Relaxed structures from a DFT study of TaCl5 adsorbed on amorphous InGaZnO4 with 6.9 OH per nm²

They can include metastable forms and reference structures, such as a clean host or a free molecule. Learned potentials proposed many of the starting structures, and made any amorphous part.

A slab (Cl5Ga12H14In12O55TaZn12), relaxed in r2SCAN+rVV10 with the first 49 atoms held:
111
Lattice="10.829 0 0 0.3179 10.7511 0 0 0 33" pbc="T T F"
H 6.159 1.301 5.038
H 9.985 6.903 5
O 6.706 1.677 5.732
H 1.831 8.44 5.737
O 10.09 6.826 5.95
H 6.772 5.285 6.134
O 8.868 9.608 6.05
O 2.513 8.651 6.381
H 3.297 10.146 6.561
Zn 3.717 7.121 6.902
Zn 6.086 3.032 7.03
O 6.423 4.947 6.963
O 2.601 5.678 7.016
In 7.698 0.346 7.124
Zn 0.766 6.134 7.088
Ga 9.493 8.29 7.071
O 3.888 10.652 7.162
O 5.386 7.717 7.442
O 4.489 2.702 8.114
O 0.259 7.92 8.051
O 1.716 3.176 8.243
Zn 1.709 9.127 8.236
Ga 4.83 9.322 8.173
O 7.258 2.042 8.269
In 2.622 1.39 8.402
H 9.552 5.044 8.396
O 10.501 5.272 8.447
O 8.415 7.617 8.45
O 6.345 10.305 8.376
In 3.377 4.463 8.578
In 6.727 6.307 8.645
O 9.246 10.389 8.787
O 0.994 0.127 8.881
O 3.435 8.629 9.243
In 5.629 1.426 9.6
O 8.09 4.944 9.619
O 4.987 5.459 9.582
Ga 10.218 0.599 9.681
O 9.913 2.411 9.734
Zn 8.079 2.971 9.749
In 10.23 7.105 9.838
In 7.68 9.351 9.783
In 0.573 3.853 9.89
O 3.678 0.929 10.12
O 2.184 5.177 10.183
Zn 4.381 7.154 10.381
O 6.287 7.765 10.385
O 6.467 2.804 10.964
Zn 2.419 8.977 10.968
O 6.598 0.111 10.942
O 0.564 8.501 10.899
Zn 5.704 4.607 11.245
O 10.42 5.511 11.205
O 1.529 2.385 11.299
Ga 8.691 4.973 11.426
O 8.787 8.317 11.365
O 10.033 0.358 11.563
Ga 2.895 1.22 11.789
O 3.243 7.362 11.867
Ga 10.247 9.323 12.087
O 8.933 3.292 12.239
O 7.177 5.685 12.188
Ga 7.144 7.565 12.198
In 2.234 5.477 12.257
O 2.835 10.233 12.339
O 4.199 4.679 12.511
In 6.359 1.263 12.575
In 10.767 2.203 12.634
O 4.297 1.743 12.904
O 5.856 8.658 13.001
Zn 4.013 8.62 13.152
O 0.924 4.065 13.617
Ga 4.671 3.395 13.677
O 1.204 6.65 13.717
O 6.469 2.996 13.95
Ga 8.201 3.494 13.942
O 10.636 9.607 13.892
O 7.132 0.055 14.015
O 1.302 1.348 14.023
O 8.035 7.802 13.986
Zn 1.744 10.226 14.056
H 1.758 7.312 14.184
O 9.08 4.94 14.538
Ga 6.843 9.154 14.527
Zn 8.924 0.125 14.62
O 9.301 2.038 14.557
Ga 10.964 5.46 14.739
O 2.785 8.68 14.652
O 3.695 3.647 15.213
Ga 8.35 6.506 15.269
H 9.825 2.17 15.402
In 1.689 2.853 15.35
H 3.265 8.756 15.488
Zn 10.437 8.626 15.654
O 10.113 6.812 15.802
O 5.655 8.858 15.87
H 4.179 3.627 16.046
O 8.758 9.609 16.061
O 1.057 4.679 16.208
O 6.923 6.103 16.261
H 6.328 6.866 16.314
O 10.832 2.007 16.599
H 5.844 9.359 16.668
Cl 1.1 9.768 17.005
H 8.726 9.979 16.953
H 0.619 4.711 17.067
Cl 2.752 1.694 17.41
Ta 0.365 1.302 18.238
Cl 9.071 0.561 18.778
Cl 0.27 3.301 19.357
Cl 1.502 0.195 19.973

A slab (Cl5Ga12H14In12O55TaZn12), relaxed in r2SCAN+rVV10 with the first 49 atoms held:
111
Lattice="10.829 0 0 0.3179 10.7511 0 0 0 33" pbc="T T F"
H 6.159 1.301 5.038
H 9.985 6.903 5
O 6.706 1.677 5.732
H 1.831 8.44 5.737
O 10.09 6.826 5.95
H 6.772 5.285 6.134
O 8.868 9.608 6.05
O 2.513 8.651 6.381
H 3.297 10.146 6.561
Zn 3.717 7.121 6.902
Zn 6.086 3.032 7.03
O 6.423 4.947 6.963
O 2.601 5.678 7.016
In 7.698 0.346 7.124
Zn 0.766 6.134 7.088
Ga 9.493 8.29 7.071
O 3.888 10.652 7.162
O 5.386 7.717 7.442
O 4.489 2.702 8.114
O 0.259 7.92 8.051
O 1.716 3.176 8.243
Zn 1.709 9.127 8.236
Ga 4.83 9.322 8.173
O 7.258 2.042 8.269
In 2.622 1.39 8.402
H 9.552 5.044 8.396
O 10.501 5.272 8.447
O 8.415 7.617 8.45
O 6.345 10.305 8.376
In 3.377 4.463 8.578
In 6.727 6.307 8.645
O 9.246 10.389 8.787
O 0.994 0.127 8.881
O 3.435 8.629 9.243
In 5.629 1.426 9.6
O 8.09 4.944 9.619
O 4.987 5.459 9.582
Ga 10.218 0.599 9.681
O 9.913 2.411 9.734
Zn 8.079 2.971 9.749
In 10.23 7.105 9.838
In 7.68 9.351 9.783
In 0.573 3.853 9.89
O 3.678 0.929 10.12
O 2.184 5.177 10.183
Zn 4.381 7.154 10.381
O 6.287 7.765 10.385
O 6.467 2.804 10.964
Zn 2.419 8.977 10.968
O 0.554 8.515 10.885
O 6.588 0.071 10.981
O 1.54 2.355 11.113
O 10.392 5.544 11.206
Zn 5.657 4.556 11.288
Ga 8.677 4.972 11.435
O 9.959 0.35 11.526
O 8.745 8.324 11.504
Ga 2.909 1.194 11.882
O 3.314 7.309 11.906
Ga 7.085 7.511 12.047
Ga 10.279 9.35 12.099
O 8.914 3.326 12.236
O 7.175 5.703 12.208
In 2.313 5.399 12.277
O 3.08 10.088 12.336
In 10.76 2.197 12.461
In 6.549 1.283 12.592
O 4.232 4.542 12.609
O 4.466 1.66 12.888
O 6.04 8.449 13.23
Zn 4.1 8.573 13.174
O 1.624 1.317 13.442
O 0.951 4.032 13.514
Ga 4.754 3.267 13.805
O 1.329 6.549 13.793
O 10.771 9.607 13.856
O 6.623 2.93 13.981
O 7.453 0.046 14.083
Ga 8.409 3.391 14.052
H 1.852 7.26 14.228
Zn 1.892 10.283 14.188
O 9.737 2.129 14.45
Ga 7.079 9.194 14.524
O 9.104 4.983 14.629
O 2.853 8.626 14.707
Zn 9.26 0.339 14.785
Ga 0.248 5.319 14.762
O 8.314 8.003 15.037
In 1.554 2.533 15.107
O 3.642 3.053 15.275
Cl 5.467 5.838 15.318
Zn 10.352 8.471 15.372
H 3.195 8.575 15.605
Ga 8.646 6.355 15.774
O 5.779 9.612 15.923
O 1.493 0.622 15.985
H 3.809 3.647 16.033
O 10.472 6.695 15.972
O 0.79 4.148 16.2
H 5.746 10.515 16.264
O 10.097 10.133 16.411
H 0.742 0.381 16.546
H 5.616 8.96 16.674
H 1.307 4.543 16.914
Cl 6.525 3.2 17.235
H 9.516 10.093 17.175
O 7.664 6.021 17.267
Ta 5.997 5.439 17.716
Cl 3.629 4.765 17.869
Cl 5.159 7.727 18.086
Cl 6.299 5.235 19.976

A slab (Cl5Ga12H14In12O55TaZn12), relaxed in r2SCAN+rVV10 with the first 49 atoms held:
111
Lattice="10.829 0 0 0.3179 10.7511 0 0 0 33" pbc="T T F"
H 6.159 1.301 5.038
H 9.985 6.903 5
O 6.706 1.677 5.732
H 1.831 8.44 5.737
O 10.09 6.826 5.95
H 6.772 5.285 6.134
O 8.868 9.608 6.05
O 2.513 8.651 6.381
H 3.297 10.146 6.561
Zn 3.717 7.121 6.902
Zn 6.086 3.032 7.03
O 6.423 4.947 6.963
O 2.601 5.678 7.016
In 7.698 0.346 7.124
Zn 0.766 6.134 7.088
Ga 9.493 8.29 7.071
O 3.888 10.652 7.162
O 5.386 7.717 7.442
O 4.489 2.702 8.114
O 0.259 7.92 8.051
O 1.716 3.176 8.243
Zn 1.709 9.127 8.236
Ga 4.83 9.322 8.173
O 7.258 2.042 8.269
In 2.622 1.39 8.402
H 9.552 5.044 8.396
O 10.501 5.272 8.447
O 8.415 7.617 8.45
O 6.345 10.305 8.376
In 3.377 4.463 8.578
In 6.727 6.307 8.645
O 9.246 10.389 8.787
O 0.994 0.127 8.881
O 3.435 8.629 9.243
In 5.629 1.426 9.6
O 8.09 4.944 9.619
O 4.987 5.459 9.582
Ga 10.218 0.599 9.681
O 9.913 2.411 9.734
Zn 8.079 2.971 9.749
In 10.23 7.105 9.838
In 7.68 9.351 9.783
In 0.573 3.853 9.89
O 3.678 0.929 10.12
O 2.184 5.177 10.183
Zn 4.381 7.154 10.381
O 6.287 7.765 10.385
O 6.467 2.804 10.964
Zn 2.419 8.977 10.968
O 0.581 8.493 10.877
O 6.548 0.086 10.976
O 10.394 5.425 11.196
O 1.522 2.304 11.314
Zn 5.666 4.58 11.277
O 8.817 8.288 11.261
O 9.948 0.37 11.5
Ga 8.671 4.903 11.567
Ga 2.953 1.196 11.764
O 3.277 7.383 11.905
Ga 10.208 9.361 11.981
O 7.113 5.676 12.176
Ga 7.176 7.544 12.166
In 2.266 5.465 12.255
In 10.617 2.288 12.436
O 8.731 3.176 12.434
O 2.798 10.254 12.374
In 6.567 1.312 12.6
O 4.165 4.608 12.562
O 4.344 1.653 12.874
O 5.931 8.521 13.185
Zn 4.049 8.644 13.232
O 1.039 3.972 13.534
Ga 4.573 3.281 13.725
O 10.75 9.57 13.744
O 1.173 6.637 13.753
O 8.329 7.827 13.786
O 7.947 10.721 13.827
O 6.378 2.953 13.933
O 9.192 5.177 13.985
Zn 1.756 10.373 14.07
O 0.119 1.342 14.235
Ga 7.976 3.789 14.239
H 1.833 7.225 14.226
Ga 7.074 9.214 14.514
Zn 9.303 0.42 14.611
Ga 10.943 5.284 14.644
Zn 10.456 8.022 14.608
O 2.68 8.585 14.643
Ga 8.336 6.562 15.192
H 3.385 0.665 15.294
O 2.421 0.762 15.314
In 1.493 2.617 15.282
O 3.576 3.429 15.285
O 7.1 5.185 15.438
O 8.756 2.631 15.524
H 3.09 8.705 15.508
O 10.111 6.696 15.807
Cl 5.443 10.207 15.77
H 4.1 3.145 16.046
O 0.879 4.441 16.137
O 7.551 8.129 16.088
H 6.836 4.896 16.32
O 8.717 0.28 16.529
H 6.941 8.163 16.832
H 0.335 4.46 16.939
H 9.096 10.28 17.131
Ta 8.648 2.139 17.311
Cl 6.337 2.575 17.365
Cl 0.305 1.756 17.516
Cl 9.134 4.284 18.182
Cl 8.454 1.007 19.378

A slab (Ga12H14In12O55Zn12), relaxed in r2SCAN+rVV10 with the first 49 atoms held:
105
Lattice="10.829 0 0 0.3179 10.7511 0 0 0 29" pbc="T T F"
H 6.159 1.301 5.038
H 9.985 6.903 5
O 6.706 1.677 5.732
H 1.831 8.44 5.737
O 10.09 6.826 5.95
H 6.772 5.285 6.134
O 8.868 9.608 6.05
O 2.513 8.651 6.381
H 3.297 10.146 6.561
Zn 3.717 7.121 6.902
Zn 6.086 3.032 7.03
O 6.423 4.947 6.963
O 2.601 5.678 7.016
In 7.698 0.346 7.124
Zn 0.766 6.134 7.088
Ga 9.493 8.29 7.071
O 3.888 10.652 7.162
O 5.386 7.717 7.442
O 4.489 2.702 8.114
O 0.259 7.92 8.051
O 1.716 3.176 8.243
Zn 1.709 9.127 8.236
Ga 4.83 9.322 8.173
O 7.258 2.042 8.269
In 2.622 1.39 8.402
H 9.552 5.044 8.396
O 10.501 5.272 8.447
O 8.415 7.617 8.45
O 6.345 10.305 8.376
In 3.377 4.463 8.578
In 6.727 6.307 8.645
O 9.246 10.389 8.787
O 0.994 0.127 8.881
O 3.435 8.629 9.243
In 5.629 1.426 9.6
O 8.09 4.944 9.619
O 4.987 5.459 9.582
Ga 10.218 0.599 9.681
O 9.913 2.411 9.734
Zn 8.079 2.971 9.749
In 10.23 7.105 9.838
In 7.68 9.351 9.783
In 0.573 3.853 9.89
O 3.678 0.929 10.12
O 2.184 5.177 10.183
Zn 4.381 7.154 10.381
O 6.287 7.765 10.385
O 6.467 2.804 10.964
Zn 2.419 8.977 10.968
O 0.615 8.465 10.819
O 6.593 0.108 11.021
Zn 5.724 4.604 11.227
O 10.395 5.419 11.198
O 8.833 8.276 11.22
O 1.493 2.22 11.31
O 9.914 0.272 11.492
Ga 8.72 4.895 11.733
Ga 2.978 1.195 11.772
O 3.302 7.399 11.917
Ga 10.276 9.247 12.024
Ga 7.159 7.548 12.1
O 7.107 5.695 12.17
In 2.296 5.479 12.252
In 10.553 2.135 12.397
O 2.854 10.244 12.38
O 8.697 3.086 12.472
O 4.204 4.616 12.487
In 6.747 1.423 12.589
O 4.33 1.661 12.959
O 5.953 8.642 13.189
Zn 4.048 8.68 13.206
O 0.979 3.988 13.363
O 8.353 7.865 13.649
Ga 4.638 3.345 13.676
O 11.011 9.236 13.66
O 9.175 5.196 13.869
O 6.406 3.002 13.999
O 1.521 6.371 14.026
O 7.596 0.181 14.102
Zn 1.736 10.363 14.06
O 0.145 1.235 14.227
Ga 7.283 9.252 14.325
Ga 8.055 3.73 14.424
H 1.875 7.224 14.361
Ga 10.93 5.301 14.628
H 3.438 0.957 14.683
O 2.813 8.696 14.737
In 1.562 2.675 14.93
Ga 8.396 6.617 15.004
Zn 9.181 0.907 15.131
O 2.616 0.875 15.198
O 3.559 3.606 15.205
Zn 10.436 8.481 15.23
O 7.186 5.292 15.477
O 8.927 2.722 15.629
H 3.244 8.816 15.588
O 10.091 6.728 15.764
H 3.979 3.216 15.98
H 10.233 3.467 15.983
O 0.313 3.974 16.008
O 7.337 8.312 15.972
O 9.799 10.035 16.244
H 6.931 5.202 16.398
H 7.89 8.795 16.602
H 10.125 10.175 17.136
